Relaxed structures: Sr0.5Ca0.5TiO3/Ba0.5Pb0.5Zr0.25Ti0.75O3 on SrTiO3(001)

Each layer is strained to the substrate's lattice, and an alloy is one ordered cell. In a superlattice, the layers' middles were held while the interfaces relaxed.

Bulk Sr0.5Ca0.5TiO3, strained in its (001) plane, started from a⁻a⁻c⁻ tilts (Sr0.5Ca0.5TiO3), relaxed in r2SCAN:
{"group": "P2/c", "cell": {"a": 5.524, "b": 5.524, "c": 7.665, "beta": 90.0}, "sites": [["Ca", "2f", 0.5, 0.0061, 0.75], ["O", "2e", 0, 0.0539, 0.25], ["O", "2f", 0.5, 0.432, 0.25], ["O", "4g", 0.2528, 0.2477, 0.532], ["O", "4g", 0.2532, 0.2473, 0.968], ["Sr", "2e", 0, 0.4971, 0.75], ["Ti", "2a", 0, 0, 0], ["Ti", "2b", 0.5, 0.5, 0]]}

A superlattice of the two layers (5 Ba, 6 Ca, 72 O, 6 Pb, 7 Sr, 21 Ti and 3 Zr atoms), relaxed in r2SCAN:
120
Lattice="5.524 0 0 0 5.524 0 0.0008 -0.0036 47.6206" pbc="T T T"
O 3.86 1.191 0.004
O 1.68 4.338 0.007
Zr 5.509 0.03 0.055
O 4.379 3.825 0.175
O 2.776 2.722 2.139
Ba 2.753 0 2.156
Pb 5.359 2.85 2.192
O 0.034 5.507 2.167
O 4.189 1.367 4.148
Ti 2.671 2.775 4.122
O 4.178 4.103 4.099
Ti 5.489 0.049 4.152
O 1.425 1.328 4.179
O 1.39 4.097 4.152
Ba 2.739 0.006 6.141
Pb 5.377 2.822 6.131
O 5.501 5.449 6.121
O 2.854 2.769 6.172
O 3.899 1.233 8.241
O 1.226 1.631 8.236
Ti 2.762 2.761 8.24
O 4.298 3.89 8.243
O 1.626 4.288 8.239
Zr 0 5.523 8.24
O 2.754 2.759 10.335
O 0.003 0.001 10.372
Pb 0.009 2.759 10.376
Ba 2.764 5.521 10.358
O 1.404 1.356 12.362
O 4.184 1.419 12.358
Ti 2.762 2.76 12.359
O 1.341 4.101 12.361
O 4.121 4.164 12.357
Ti 0 5.522 12.359
Pb 5.515 2.761 14.343
O 5.522 5.519 14.347
Ba 2.761 -0.001 14.361
O 2.771 2.761 14.384
O 1.209 1.648 16.439
Ti 2.777 2.755 16.414
O 3.887 1.245 16.47
O 4.255 3.923 16.492
O 1.604 4.28 16.482
Zr 0.007 5.521 16.506
O 0.032 0.086 18.613
Pb 0.188 2.709 18.618
O 2.642 2.724 18.604
Ba 2.797 5.507 18.604
O 4.119 1.39 20.648
Ti 2.876 2.763 20.578
O 1.317 4.117 20.611
O 4.071 4.187 20.565
O 1.372 1.351 20.715
Ti 0.059 5.506 20.66
Sr 2.812 -0.001 22.574
Pb 0.175 2.76 22.576
O 2.749 2.86 22.6
O 5.445 5.427 22.59
O 1.246 1.475 24.412
O 3.986 1.228 24.541
Ti 0.098 0.002 24.577
Ti 2.88 2.73 24.556
O 1.468 4.249 24.598
O 4.251 3.991 24.804
O 0.122 0.229 26.498
O 2.528 2.593 26.489
Ca 0.172 2.734 26.478
Sr 2.848 5.476 26.478
O 4.31 3.928 28.117
Ti 0.071 0.051 28.431
O 3.959 1.198 28.406
Ti 2.879 2.775 28.395
O 1.507 4.276 28.433
O 1.175 1.533 28.702
Sr 2.744 0.055 30.342
Ca 0.006 2.882 30.346
O 3.049 2.902 30.341
O 5.304 5.28 30.341
O 1.235 1.526 31.957
O 1.504 4.262 32.184
O 4.022 1.255 32.336
Ti 2.763 2.758 32.26
Ti 0.001 5.52 32.26
O 4.291 3.991 32.563
O 0.234 0.216 34.18
O 2.453 2.629 34.18
Ca 0.024 2.66 34.18
Sr 2.791 5.459 34.18
O 4.291 3.991 35.797
O 4.022 1.255 36.024
Ti 2.763 2.758 36.1
Ti 0.001 5.52 36.1
O 1.504 4.262 36.176
O 1.235 1.526 36.403
Sr 2.735 0.057 38.02
O 3.072 2.888 38.02
Ca 5.502 2.856 38.02
O 5.292 5.301 38.02
O 1.216 1.505 39.613
Ti 0.023 0.065 39.911
Ti 2.804 2.81 39.936
O 1.485 4.238 39.871
O 4.012 1.242 39.984
O 4.266 3.977 40.24
O 0.223 0.25 41.831
O 2.465 2.587 41.839
Ca 0.029 2.684 41.828
Sr 2.779 5.489 41.832
O 4.319 4.002 43.438
O 4.037 1.265 43.724
Ti 5.449 5.495 43.723
Ti 2.665 2.759 43.76
O 1.539 4.288 43.756
O 1.241 1.563 44.058
Sr 2.695 0.065 45.648
Ca 5.401 2.84 45.633
O 5.361 5.26 45.629
O 3.021 2.928 45.679
O 1.211 1.654 47.348
Ti 2.754 2.795 47.603
